Relaxed point defects in AlInCu2O4 (P2/c)

Each is one defect in a periodic cell, named by the atoms that it adds and removes. Nearby atoms may have rearranged, and its site needn't be the most stable one. Unless it was free, the lattice is the bulk crystal's, which may come from another functional.

Cu in place of one In atom (Al12Cu25In11O48, charge -1, atomic moments summing to 1 μB), relaxed in r2SCAN:
96
Lattice="7.5457 6.2289 -5.0298 7.5457 -6.2289 -5.0298 -10.3872 0 -5.0289" pbc="T T T"
Al 4.305 0.738 -13.831
O 3.073 -0.65 -13.203
O 4.762 0.607 -11.937
O 4.731 -2.169 -11.715
In 3.537 2.326 -11.416
Cu 0.535 -2.123 -11.291
Al 3.529 -0.716 -11.318
Al 9.503 -0.726 -11.319
Cu 0.545 0.626 -11.323
Cu 6.514 0.617 -11.322
Cu 0.542 4.104 -11.342
O 2.327 -2.161 -10.892
O 2.3 0.635 -10.702
O 8.267 0.62 -10.691
O -1.972 -0.582 -9.421
O 3.985 -0.628 -9.422
O 9.95 -0.637 -9.426
O -2.002 5.587 -9.432
O 3.95 2.169 -9.269
O -2.033 -4.087 -9.163
O 3.951 -4.076 -9.21
O -2.03 2.175 -9.208
O 9.91 2.16 -9.218
Cu -0.258 -4.101 -8.773
Cu 5.735 -4.104 -8.776
Cu -3.235 -2.256 -8.797
In 2.762 -2.298 -8.79
In 8.711 -2.301 -8.776
Cu -0.244 -0.621 -8.793
Cu 5.734 -0.626 -8.782
Cu 11.706 -0.63 -8.797
Al -3.229 0.678 -8.805
Al 2.751 0.73 -8.828
Al 8.715 0.711 -8.791
Cu -0.242 2.13 -8.805
Cu 5.729 2.132 -8.831
In -3.235 3.93 -8.8
In 2.754 3.926 -8.831
Cu -0.246 5.603 -8.813
O -4.457 -4.111 -8.433
O 1.546 -4.069 -8.394
O -4.437 2.167 -8.397
O 1.549 2.165 -8.397
O 7.511 2.157 -8.395
O -4.48 -0.603 -8.197
O 1.519 -0.627 -8.176
O 1.51 5.591 -8.184
O 7.478 -0.64 -8.145
O 3.192 -5.609 -6.919
O -2.824 -2.155 -6.853
O -2.78 0.637 -6.912
O 3.2 0.637 -6.921
O 9.177 0.63 -6.916
O 3.179 -2.161 -6.677
O 9.135 -2.158 -6.679
O 3.16 4.064 -6.711
O 9.138 4.07 -6.712
Cu -1.039 -2.133 -6.417
Al -4.017 -0.737 -6.367
Cu 4.945 -5.61 -6.289
In 1.957 -3.935 -6.29
Al 1.961 -0.715 -6.288
Cu -7.011 0.626 -6.285
Cu -1.031 0.624 -6.287
Cu 4.95 0.627 -6.287
In -4.024 2.291 -6.294
In 1.959 2.298 -6.289
In 7.945 2.292 -6.284
Cu -1.03 4.092 -6.273
Cu 4.948 4.097 -6.296
In 7.922 -3.898 -6.19
Cu 4.959 -2.131 -6.158
Al 7.941 -0.732 -6.208
O -5.215 -2.157 -5.898
O 0.74 -2.158 -5.9
O 0.758 4.063 -5.865
O 6.735 4.064 -5.889
O 6.698 -5.617 -5.67
O 6.744 -2.148 -5.717
O -5.255 0.627 -5.666
O 0.722 0.639 -5.654
O 6.701 0.643 -5.667
O -3.56 -0.643 -4.432
O 2.403 -0.628 -4.398
O 2.37 2.163 -4.179
Cu 4.162 -4.113 -3.8
In 1.156 -2.296 -3.787
Cu -1.814 -0.625 -3.796
Cu 4.171 -0.63 -3.789
Al -4.801 0.709 -3.789
Cu 4.163 2.125 -3.773
Al 1.169 0.73 -3.747
O -0.031 2.171 -3.309
O -0.066 -0.625 -3.154
O 1.619 0.639 -1.871
Al 0.389 -0.712 -1.258

Al in place of one O atom (Al13Cu24In12O47, charge +1), loosely relaxed in r2SCAN:
96
Lattice="7.5457 6.2289 -5.0298 7.5457 -6.2289 -5.0298 -10.3872 0 -5.0289" pbc="T T T"
Al 4.298 0.698 -13.894
O 3.075 -0.635 -13.223
O 4.82 0.574 -12.001
O 4.755 -2.164 -11.77
Cu 6.554 0.605 -11.354
Cu 0.624 0.654 -11.353
In 3.761 2.357 -11.421
Cu 0.56 -2.118 -11.285
Al 3.561 -0.692 -11.349
Al 9.515 -0.711 -11.335
O 2.362 -2.123 -10.899
O 8.288 0.628 -10.697
O 2.395 0.725 -10.722
O 9.998 -0.632 -9.47
O -1.955 -0.55 -9.464
O -2.037 5.54 -9.493
O 4.031 -0.585 -9.443
O -1.976 -4.197 -9.304
Al 5.037 3.913 -9.275
O 3.979 -4.093 -9.231
O -2.077 2.169 -9.205
O 9.919 2.199 -9.229
O 3.918 2.379 -9.186
Cu -0.211 -4.101 -8.855
Cu 5.765 -3.957 -8.858
Cu -0.21 -0.623 -8.854
In -3.307 3.921 -8.869
In 2.169 3.942 -8.949
In 2.795 -2.273 -8.798
In 8.798 -2.298 -8.802
Cu 5.781 -0.717 -8.821
Cu 11.721 -0.588 -8.805
Al -3.256 0.698 -8.847
Al 2.74 0.731 -8.845
Al 8.771 0.713 -8.805
Cu -0.319 2.052 -8.77
Cu -0.327 5.66 -8.821
In -2.916 -2.317 -8.639
Cu 5.699 1.743 -8.514
O -4.41 -4.09 -8.449
O 1.566 -4.012 -8.405
O -4.447 2.128 -8.374
O 1.467 2.077 -8.4
O 7.542 2.067 -8.366
O -4.467 -0.653 -8.204
O 7.521 -0.674 -8.177
O 1.535 -0.629 -8.222
O 1.414 5.714 -8.185
O 3.189 -5.597 -6.952
O 3.216 0.642 -6.963
O -2.816 0.558 -6.887
O 9.24 0.599 -6.925
O 3.118 4.08 -6.897
O 9.137 4.075 -6.801
O 3.185 -2.152 -6.695
O 9.164 -2.177 -6.691
Cu 4.956 4.082 -6.576
Cu -6.976 -2.132 -6.549
Cu -1.344 -2.378 -6.368
Al -4.209 -0.59 -6.36
Cu 4.922 -5.596 -6.296
In 1.94 -3.9 -6.29
In 7.877 -3.914 -6.308
Al 1.924 -0.733 -6.321
Al 7.956 -0.736 -6.28
Cu -1.052 0.561 -6.281
Cu 4.958 0.613 -6.311
Cu -7.045 0.701 -6.276
In -3.978 2.34 -6.3
In 2.014 2.298 -6.303
In 8.029 2.29 -6.3
Cu -1.005 4.086 -6.309
Cu 4.964 -2.129 -6.156
O 0.651 -2.168 -6.003
O -5.183 -2.147 -6.036
O 6.711 4.04 -5.963
O 0.789 4.063 -5.899
O 6.769 -2.151 -5.759
O 6.671 -5.623 -5.712
O 0.719 0.641 -5.702
O 6.709 0.637 -5.696
O -5.29 0.693 -5.631
O -3.643 -0.795 -4.44
O 2.377 -0.674 -4.443
O 2.405 2.141 -4.211
In 0.967 -2.302 -3.876
Cu 4.18 -4.028 -3.796
Cu 4.155 -0.729 -3.841
Al 1.203 0.72 -3.795
Al -4.844 0.767 -3.759
Cu 4.164 2.069 -3.747
Cu -1.85 -0.16 -3.618
O -0.01 2.211 -3.402
O -0.049 -0.547 -3.161
O 1.625 0.663 -1.905
Al 0.397 -0.721 -1.308

Al in place of one O atom (Al13Cu24In12O47, charge +3), loosely relaxed in r2SCAN:
96
Lattice="7.5457 6.2289 -5.0298 7.5457 -6.2289 -5.0298 -10.3872 0 -5.0289" pbc="T T T"
Al 4.303 0.687 -13.877
O 3.05 -0.623 -13.201
O 4.711 0.661 -11.952
O 4.755 -2.141 -11.747
In 3.22 2.178 -11.501
Cu 0.554 -2.173 -11.303
Al 3.547 -0.742 -11.327
Al 9.5 -0.701 -11.315
Cu 0.502 0.559 -11.312
Cu 6.483 0.68 -11.332
O 2.352 -2.173 -10.87
O 2.244 0.571 -10.654
O 8.249 0.65 -10.706
O 9.96 -0.616 -9.458
O -1.967 -0.579 -9.431
O 3.998 -0.567 -9.426
O 4.064 2.436 -9.445
O -2.03 5.566 -9.441
O -2.02 -4.144 -9.253
O 3.938 -4.117 -9.184
O -2.035 2.173 -9.182
O 9.905 2.172 -9.189
In 2.478 3.974 -8.866
Cu 5.727 -4.109 -8.78
Cu -0.288 -4.02 -8.758
In 2.804 -2.27 -8.773
In 8.747 -2.296 -8.808
Cu -0.245 -0.648 -8.794
Cu 5.74 -0.639 -8.798
Cu 11.695 -0.615 -8.806
Al -3.231 0.724 -8.826
Al 2.676 0.651 -8.801
Al 8.716 0.709 -8.803
Cu -0.245 2.118 -8.809
In -3.3 3.921 -8.836
Cu -0.296 5.629 -8.813
In -3.028 -2.313 -8.694
Cu 5.718 1.934 -8.608
O -4.434 -4.047 -8.53
O 1.569 2.129 -8.453
O 7.521 2.143 -8.367
O 1.484 -3.937 -8.342
O -4.442 2.125 -8.348
O -4.438 -0.68 -8.179
O 1.493 -0.657 -8.158
O 7.479 -0.651 -8.181
O 1.468 5.692 -8.214
O 3.179 -5.585 -6.956
O 3.222 0.664 -6.977
Cu -0.949 -2.249 -6.857
O -2.803 0.581 -6.894
O 9.164 0.606 -6.921
O 3.152 4.093 -6.827
O 9.15 -2.174 -6.696
O 3.191 -2.143 -6.676
O 9.145 4.078 -6.718
Cu -6.988 -2.078 -6.428
Al -4.192 -0.566 -6.357
Cu 4.951 4.084 -6.425
Cu 4.939 -5.609 -6.333
In 7.884 -3.918 -6.308
Al 1.958 -0.717 -6.274
Al 7.93 -0.736 -6.284
Cu -1.027 0.578 -6.302
Cu 4.968 0.641 -6.329
In -3.948 2.34 -6.27
In 1.992 2.311 -6.293
In 7.993 2.297 -6.27
Cu -1.001 4.122 -6.328
In 1.965 -3.897 -6.238
Cu 4.965 -2.125 -6.179
Cu -7.028 0.668 -6.25
O -5.181 -2.133 -6.007
O 0.723 -2.153 -5.899
O 6.718 4.048 -5.922
O 0.781 4.076 -5.912
O 6.758 -2.151 -5.78
O 6.682 -5.622 -5.699
O 0.733 0.641 -5.69
O 6.702 0.64 -5.666
O -5.264 0.659 -5.558
Al -2.351 -2.46 -5.023
O -3.37 -0.994 -4.654
O 2.42 -0.628 -4.411
O 2.396 2.164 -4.198
Cu 4.16 -4.042 -3.858
In 1.141 -2.285 -3.785
Cu 4.184 -0.687 -3.807
Al 1.202 0.737 -3.777
Cu -1.788 -0.492 -3.697
Al -4.971 0.888 -3.704
Cu 4.162 2.108 -3.728
O -0.031 2.174 -3.393
O -0.039 -0.594 -3.146
O 1.631 0.65 -1.883
Al 0.396 -0.719 -1.265

Al in place of one O atom (Al13Cu24In12O47, charge -1), loosely relaxed in r2SCAN:
96
Lattice="7.5457 6.2289 -5.0298 7.5457 -6.2289 -5.0298 -10.3872 0 -5.0289" pbc="T T T"
Al 4.288 0.689 -13.844
O 3.03 -0.639 -13.203
O 4.788 0.553 -11.979
O 4.703 -2.163 -11.746
Cu 0.576 0.654 -11.36
Cu 0.521 -2.126 -11.294
Al 3.522 -0.686 -11.321
Al 9.46 -0.728 -11.321
Cu 6.525 0.652 -11.333
In 3.667 2.394 -11.335
Cu 0.472 4.156 -11.34
O 2.313 -2.136 -10.89
O 2.329 0.697 -10.717
O 8.277 0.654 -10.687
O -1.976 -0.445 -9.508
O -2.046 5.514 -9.455
O 3.981 -0.615 -9.435
O 9.932 -0.634 -9.435
O -1.981 -4.267 -9.311
O 3.931 -4.07 -9.203
O -2.101 2.206 -9.179
O 9.94 2.165 -9.162
Cu -0.171 -0.381 -9.017
O 3.876 2.128 -9.045
Cu -0.209 -4.235 -8.851
Cu 5.708 -4.11 -8.792
In 2.78 -2.281 -8.791
In 8.72 -2.304 -8.784
Cu 5.728 -0.598 -8.794
Cu 11.674 -0.606 -8.8
Al -3.285 0.706 -8.819
Al 2.724 0.734 -8.809
Al 8.721 0.716 -8.789
Cu 5.71 2.143 -8.785
Cu -0.314 2.215 -8.797
In -3.346 3.925 -8.829
In 2.716 3.921 -8.827
Cu -0.297 5.534 -8.816
In -2.806 -2.318 -8.55
O -4.397 -4.092 -8.448
O -4.494 2.129 -8.363
O 7.522 2.118 -8.364
O 1.462 2.172 -8.398
O 1.555 -4.044 -8.344
O -4.468 -0.672 -8.167
O 1.524 -0.619 -8.207
O 7.474 -0.644 -8.154
O 1.452 5.603 -8.176
Cu -0.409 -2.17 -7.521
O 3.178 -5.639 -6.926
O -2.869 0.575 -6.881
O 3.15 0.634 -6.882
O 9.191 0.62 -6.92
O 9.123 -2.174 -6.689
O 3.255 -2.133 -6.702
O 3.099 4.054 -6.703
O 9.085 4.067 -6.727
Cu 4.923 -5.67 -6.314
In 7.819 -3.917 -6.272
Al 1.999 -0.72 -6.255
Al 7.917 -0.717 -6.261
Al -4.294 -0.568 -6.306
Cu -1.096 0.312 -6.259
Cu -7.111 0.73 -6.268
Cu 4.911 0.675 -6.3
In -3.997 2.335 -6.275
In 1.872 2.283 -6.299
In 7.955 2.284 -6.274
Cu -1.062 4.127 -6.303
Cu 4.892 4.051 -6.319
In 2.085 -3.934 -6.236
Cu 5.01 -2.095 -6.147
O 0.863 -2.209 -5.926
O -5.304 -2.059 -5.889
O 6.676 4.03 -5.915
O 0.712 4.076 -5.859
O 6.65 -5.657 -5.683
O 6.788 -2.137 -5.702
O 0.691 0.581 -5.659
O 6.65 0.666 -5.682
Al -1.656 -2.313 -5.645
O -5.373 0.768 -5.643
O -3.685 -0.575 -4.434
O 2.399 -0.648 -4.37
O 2.334 2.145 -4.199
Cu 4.206 -4.076 -3.772
In 1.079 -2.304 -3.799
Cu 4.17 -0.715 -3.787
Cu -1.876 -0.618 -3.808
Al -4.861 0.74 -3.756
Al 1.14 0.71 -3.764
Cu 4.113 2.081 -3.768
O -0.06 2.174 -3.366
O -0.099 -0.607 -3.136
O 1.562 0.646 -1.89
Al 0.347 -0.732 -1.27

Al in place of one O atom (Al13Cu24In12O47, charge -3), relaxed in r2SCAN:
96
Lattice="7.5457 6.2289 -5.0298 7.5457 -6.2289 -5.0298 -10.3872 0 -5.0289" pbc="T T T"
Al 4.308 0.771 -13.962
O 3.162 -0.567 -13.151
O 4.628 -2.277 -11.716
Al 6.053 0.296 -11.688
Cu 0.483 -2.09 -11.386
Cu 0.607 4.036 -11.378
Cu 6.49 -2.057 -11.301
Al 9.573 -0.754 -11.323
Cu 0.555 0.651 -11.3
In 4.08 2.102 -11.267
Al 3.424 -0.781 -11.234
O 2.232 -2.198 -10.925
O 2.273 0.611 -10.662
O 8.458 0.509 -10.591
Cu 6.692 2.041 -10.442
O -2.038 5.576 -9.559
O -2.042 -0.631 -9.472
O 3.862 -0.722 -9.365
O 10.068 -0.743 -9.37
O 3.922 -4.125 -9.263
O -2.036 -4.027 -9.349
Cu 5.858 -0.298 -9.328
O -2.066 2.155 -9.218
O 9.945 2.155 -9.227
O 3.853 2.135 -9.014
In 2.657 3.878 -8.902
In 2.686 -2.361 -8.789
In -3.295 -2.336 -8.841
In 8.65 -2.284 -8.846
Cu -0.309 -0.631 -8.786
Al -3.265 0.711 -8.833
Al 2.681 0.675 -8.807
Al 8.82 0.67 -8.791
In -3.227 3.956 -8.798
Cu 11.787 -0.663 -8.73
Cu -0.307 2.079 -8.748
Cu -0.318 5.684 -8.687
O -4.437 -4.095 -8.461
O 1.506 -4.096 -8.505
O -4.47 2.164 -8.463
O 1.46 2.108 -8.364
Cu 5.603 2.145 -8.35
O 7.54 2.198 -8.376
O -4.496 -0.611 -8.231
O 7.511 -0.592 -8.19
O 1.525 5.554 -8.204
O 1.438 -0.656 -8.146
Cu -0.507 -4.232 -7.985
O 3.191 -5.599 -6.964
O -2.82 0.649 -6.955
O 3.167 0.574 -6.888
O 9.198 0.632 -6.906
O -2.793 -2.029 -6.799
O 3.188 4.049 -6.754
O 3.105 -2.221 -6.673
O 9.093 -2.147 -6.742
O 9.185 4.071 -6.704
Cu 4.929 -5.589 -6.367
In 1.784 -3.982 -6.361
Cu -0.992 -1.969 -6.414
Cu -7.029 0.547 -6.364
Cu 4.979 4.04 -6.4
In 7.927 -3.917 -6.341
Cu 4.885 -2.176 -6.275
Al -4.036 -0.757 -6.326
Al 1.943 -0.724 -6.289
Al 7.893 -0.718 -6.333
Cu 4.931 0.621 -6.298
Cu -1.062 0.672 -6.313
In -4.129 2.251 -6.324
In 2.001 2.288 -6.299
In 7.988 2.301 -6.289
O -5.157 -2.246 -5.963
O 6.679 -2.135 -5.941
O 0.795 4.016 -5.91
O 6.742 4.038 -5.914
O 6.673 -5.615 -5.759
O 0.763 -2.069 -5.82
O -5.295 0.559 -5.708
O 6.692 0.649 -5.704
O 0.697 0.653 -5.67
O -3.58 -0.662 -4.437
O 2.41 -0.592 -4.408
O 2.343 2.163 -4.177
Cu 4.181 -4.107 -3.806
In 1.267 -2.304 -3.765
Cu -1.829 -0.671 -3.808
Cu 4.153 -0.58 -3.803
Al -4.832 0.685 -3.8
Al 1.145 0.719 -3.806
Cu -1.843 2.061 -3.843
Cu 4.129 2.125 -3.796
O -0.066 2.146 -3.4
O -0.066 -0.661 -3.186
O 1.605 0.617 -1.94
Al 0.376 -0.733 -1.319

Al in place of one O atom (Al13Cu24In12O47, charge +2, atomic moments summing to 0.8 μB), loosely relaxed in r2SCAN:
96
Lattice="7.5457 6.2289 -5.0298 7.5457 -6.2289 -5.0298 -10.3872 0 -5.0289" pbc="T T T"
Al 4.299 0.694 -13.89
O 3.072 -0.63 -13.222
O 4.817 0.578 -11.999
O 4.758 -2.162 -11.769
Cu 6.553 0.6 -11.353
Cu 0.616 0.659 -11.352
In 3.732 2.329 -11.418
Cu 0.56 -2.119 -11.295
Al 3.559 -0.699 -11.347
Al 9.521 -0.708 -11.333
O 2.359 -2.124 -10.897
O 8.286 0.627 -10.695
O 2.387 0.723 -10.714
O 9.996 -0.637 -9.47
O -2.039 5.55 -9.487
O -1.971 -0.587 -9.441
O 4.024 -0.581 -9.44
O -1.997 -4.157 -9.279
Al 5.014 3.917 -9.334
O 3.971 -4.094 -9.227
O -2.071 2.164 -9.203
O 9.927 2.185 -9.225
O 3.949 2.394 -9.196
In -3.309 3.92 -8.863
In 2.145 3.945 -8.942
Cu -0.235 -4.065 -8.83
Cu 5.757 -3.979 -8.848
In 2.789 -2.274 -8.796
In 8.783 -2.298 -8.81
Cu 5.772 -0.694 -8.817
Cu -0.227 -0.647 -8.833
Cu 11.717 -0.597 -8.8
Al -3.249 0.703 -8.839
Al 2.729 0.715 -8.839
Al 8.767 0.709 -8.806
Cu -0.31 2.053 -8.774
Cu -0.327 5.667 -8.817
In -3.028 -2.321 -8.704
Cu 5.721 1.792 -8.539
O -4.412 -4.079 -8.443
O 1.546 -4.002 -8.399
O -4.446 2.12 -8.372
O 1.479 2.072 -8.403
O 7.545 2.095 -8.374
O -4.459 -0.67 -8.194
O 7.515 -0.661 -8.183
O 1.52 -0.637 -8.211
O 1.417 5.725 -8.187
O 3.193 -5.593 -6.954
O 3.222 0.64 -6.97
O -2.813 0.554 -6.885
O 9.23 0.601 -6.921
O 3.128 4.083 -6.915
O 9.151 4.074 -6.771
O 3.166 -2.154 -6.69
O 9.16 -2.176 -6.696
Cu 4.959 4.086 -6.584
Cu -6.961 -2.135 -6.517
Cu -1.282 -2.387 -6.428
Al -4.206 -0.579 -6.35
Cu 4.928 -5.588 -6.304
In 1.935 -3.905 -6.287
In 7.892 -3.918 -6.316
Al 1.923 -0.729 -6.317
Al 7.954 -0.738 -6.287
Cu -1.044 0.566 -6.289
Cu 4.966 0.609 -6.318
Cu -7.043 0.691 -6.277
In -3.976 2.344 -6.298
In 2.029 2.297 -6.301
In 8.022 2.29 -6.294
Cu -0.997 4.085 -6.326
Cu 4.949 -2.135 -6.184
O 0.639 -2.173 -5.96
O -5.16 -2.148 -6.024
O 6.707 4.043 -5.964
O 0.798 4.061 -5.914
O 6.753 -2.157 -5.796
O 6.677 -5.615 -5.71
O 0.723 0.641 -5.702
O 6.714 0.631 -5.69
O -5.29 0.689 -5.62
O -3.606 -0.803 -4.452
O 2.391 -0.659 -4.442
O 2.404 2.147 -4.209
Cu 4.177 -4.036 -3.781
In 1.061 -2.3 -3.843
Cu 4.162 -0.714 -3.831
Al 1.202 0.724 -3.799
Al -4.857 0.785 -3.752
Cu 4.163 2.073 -3.742
Cu -1.824 -0.202 -3.636
O -0.016 2.198 -3.406
O -0.046 -0.571 -3.168
O 1.623 0.654 -1.906
Al 0.397 -0.722 -1.301

Al in place of one Cu atom (Al13Cu23In12O48, charge +2), loosely relaxed in r2SCAN:
96
Lattice="7.5457 6.2289 -5.0298 7.5457 -6.2289 -5.0298 -10.3872 0 -5.0289" pbc="T T T"
Al 4.287 0.698 -13.83
O 3.069 -0.617 -13.203
O 4.796 0.639 -11.965
O 4.727 -2.152 -11.738
Cu 0.535 -2.123 -11.353
Cu 6.537 0.642 -11.354
Al 3.528 -0.718 -11.312
Al 9.507 -0.716 -11.309
Cu 0.549 0.632 -11.323
In 3.523 2.304 -11.323
Cu 0.547 4.075 -11.3
O 2.315 -2.163 -10.916
O 2.305 0.637 -10.707
O 8.27 0.654 -10.724
O -1.989 -0.608 -9.423
O 3.984 -0.628 -9.437
O 9.947 -0.612 -9.438
O -1.982 5.589 -9.41
O -1.841 -4.089 -9.193
O 3.871 -4.045 -9.178
O -2.038 2.184 -9.2
O 3.975 2.15 -9.224
O 9.96 2.164 -9.198
Al -0.238 -4.667 -8.832
Cu 5.682 -4.083 -8.776
In -3.185 -2.265 -8.79
In 2.701 -2.266 -8.817
In 8.705 -2.285 -8.81
Cu -0.243 -0.559 -8.803
Cu 5.727 -0.625 -8.787
Cu 11.701 -0.606 -8.809
Al -3.243 0.73 -8.802
Al 2.755 0.732 -8.806
Al 8.735 0.732 -8.788
Cu 5.757 2.133 -8.804
Cu -0.244 2.183 -8.805
In -3.294 3.915 -8.81
In 2.807 3.916 -8.799
Cu -0.244 5.415 -8.799
O 1.353 -4.088 -8.417
O -4.357 -4.044 -8.429
O -4.461 2.151 -8.382
O 1.55 2.186 -8.407
O 7.542 2.174 -8.396
O -4.474 -0.627 -8.171
O 1.503 -0.606 -8.184
O 7.482 -0.615 -8.177
O 1.496 5.591 -8.196
O 3.178 -5.581 -6.939
O -2.793 0.636 -6.899
O 3.198 0.636 -6.918
O 9.182 0.632 -6.908
O -2.803 -2.164 -6.69
O 3.16 -2.164 -6.728
O 9.13 -2.165 -6.695
O 3.162 4.089 -6.695
O 9.155 4.082 -6.684
Cu 4.949 -5.591 -6.288
In 1.998 -3.91 -6.26
In 7.892 -3.91 -6.318
Cu 4.948 -2.133 -6.285
Al -4.016 -0.72 -6.295
Al 1.958 -0.706 -6.292
Al 7.94 -0.705 -6.286
Cu -7.025 0.643 -6.252
Cu -1.037 0.633 -6.283
Cu 4.95 0.634 -6.29
In -4.011 2.303 -6.283
In 1.954 2.304 -6.296
In 7.945 2.304 -6.281
Cu -1.035 4.08 -6.306
Cu 4.95 4.124 -6.29
Cu -1.026 -2.117 -6.247
O -5.215 -2.152 -5.87
O 0.767 -2.162 -5.881
O 0.745 4.084 -5.895
O 6.738 4.09 -5.884
O 6.738 -2.161 -5.849
O 0.718 0.635 -5.671
O 6.7 0.639 -5.662
O 6.722 -5.583 -5.639
O -5.284 0.639 -5.641
O -3.556 -0.617 -4.404
O 2.417 -0.615 -4.401
O 2.36 2.174 -4.181
Cu 4.22 -4.083 -3.807
In 1.196 -2.287 -3.77
Cu -1.8 -0.606 -3.77
Cu 4.173 -0.625 -3.797
Al -4.771 0.698 -3.776
Al 1.166 0.733 -3.792
Cu 4.146 2.132 -3.778
O -0.058 2.167 -3.381
O -0.046 -0.61 -3.14
O 1.63 0.653 -1.853
Al 0.393 -0.717 -1.269

Al in place of one Cu atom (Al13Cu23In12O48, charge +1, atomic moments summing to 0.8 μB), loosely relaxed in r2SCAN:
96
Lattice="7.5457 6.2289 -5.0298 7.5457 -6.2289 -5.0298 -10.3872 0 -5.0289" pbc="T T T"
Al 4.294 0.699 -13.83
O 3.062 -0.619 -13.202
O 4.772 0.636 -11.957
O 4.727 -2.156 -11.737
Cu 0.541 -2.119 -11.36
Cu 6.542 0.641 -11.374
Al 3.528 -0.717 -11.315
Al 9.51 -0.72 -11.315
Cu 0.544 0.627 -11.321
In 3.521 2.301 -11.325
Cu 0.544 4.093 -11.289
O 2.32 -2.16 -10.916
O 2.297 0.635 -10.698
O 8.281 0.644 -10.708
O -1.99 -0.608 -9.428
O 3.981 -0.628 -9.434
O 9.95 -0.622 -9.435
O -2.019 5.57 -9.421
O -1.888 -4.05 -9.197
O 3.892 -4.052 -9.182
O -2.037 2.178 -9.205
O 3.968 2.152 -9.223
O 9.951 2.164 -9.202
Al -0.236 -4.587 -8.83
Cu 5.695 -4.092 -8.78
In -3.196 -2.272 -8.793
In 2.712 -2.273 -8.813
In 8.705 -2.288 -8.812
Cu -0.243 -0.564 -8.804
Cu 5.727 -0.62 -8.792
Cu 11.698 -0.617 -8.803
Al -3.239 0.729 -8.803
Al 2.751 0.729 -8.805
Al 8.731 0.727 -8.798
Cu 5.753 2.133 -8.812
Cu -0.244 2.183 -8.805
In -3.289 3.92 -8.813
In 2.801 3.921 -8.794
Cu -0.245 5.462 -8.803
O -4.378 -4.051 -8.425
O 1.401 -4.049 -8.409
O -4.455 2.153 -8.384
O 1.55 2.18 -8.402
O 7.538 2.172 -8.399
O -4.468 -0.627 -8.174
O 1.503 -0.608 -8.179
O 7.481 -0.616 -8.179
O 1.53 5.572 -8.185
O 3.186 -5.583 -6.933
O -2.784 0.634 -6.91
O 3.197 0.637 -6.916
O 9.179 0.631 -6.913
O -2.808 -2.161 -6.69
O 3.159 -2.157 -6.716
O 9.133 -2.16 -6.701
O 3.166 4.072 -6.683
O 9.153 4.077 -6.687
Cu 4.949 -5.59 -6.288
In 1.986 -3.917 -6.269
In 7.908 -3.917 -6.311
Cu 4.949 -2.119 -6.288
Al -4.015 -0.716 -6.293
Al 1.96 -0.707 -6.288
Al 7.938 -0.707 -6.29
Cu -1.032 0.627 -6.287
Cu 4.95 0.634 -6.29
In -4.008 2.301 -6.281
In 1.953 2.303 -6.291
In 7.946 2.303 -6.286
Cu -1.031 4.093 -6.316
Cu 4.95 4.105 -6.286
Cu -1.031 -2.114 -6.24
Cu -7.031 0.644 -6.23
O -5.214 -2.154 -5.87
O 0.765 -2.157 -5.875
O 6.739 -2.155 -5.861
O 0.748 4.079 -5.891
O 6.734 4.074 -5.896
O 0.721 0.633 -5.666
O 6.702 0.639 -5.663
O 6.713 -5.582 -5.645
O -5.258 0.637 -5.65
O -3.55 -0.619 -4.404
O 2.419 -0.617 -4.399
O 2.362 2.17 -4.18
Cu 4.207 -4.092 -3.804
In 1.197 -2.288 -3.766
Cu -1.798 -0.617 -3.777
Cu 4.174 -0.62 -3.788
Al -4.78 0.699 -3.776
Al 1.169 0.727 -3.78
Cu 4.148 2.133 -3.771
O -0.051 2.165 -3.378
O -0.051 -0.621 -3.144
O 1.618 0.644 -1.872
Al 0.389 -0.719 -1.263
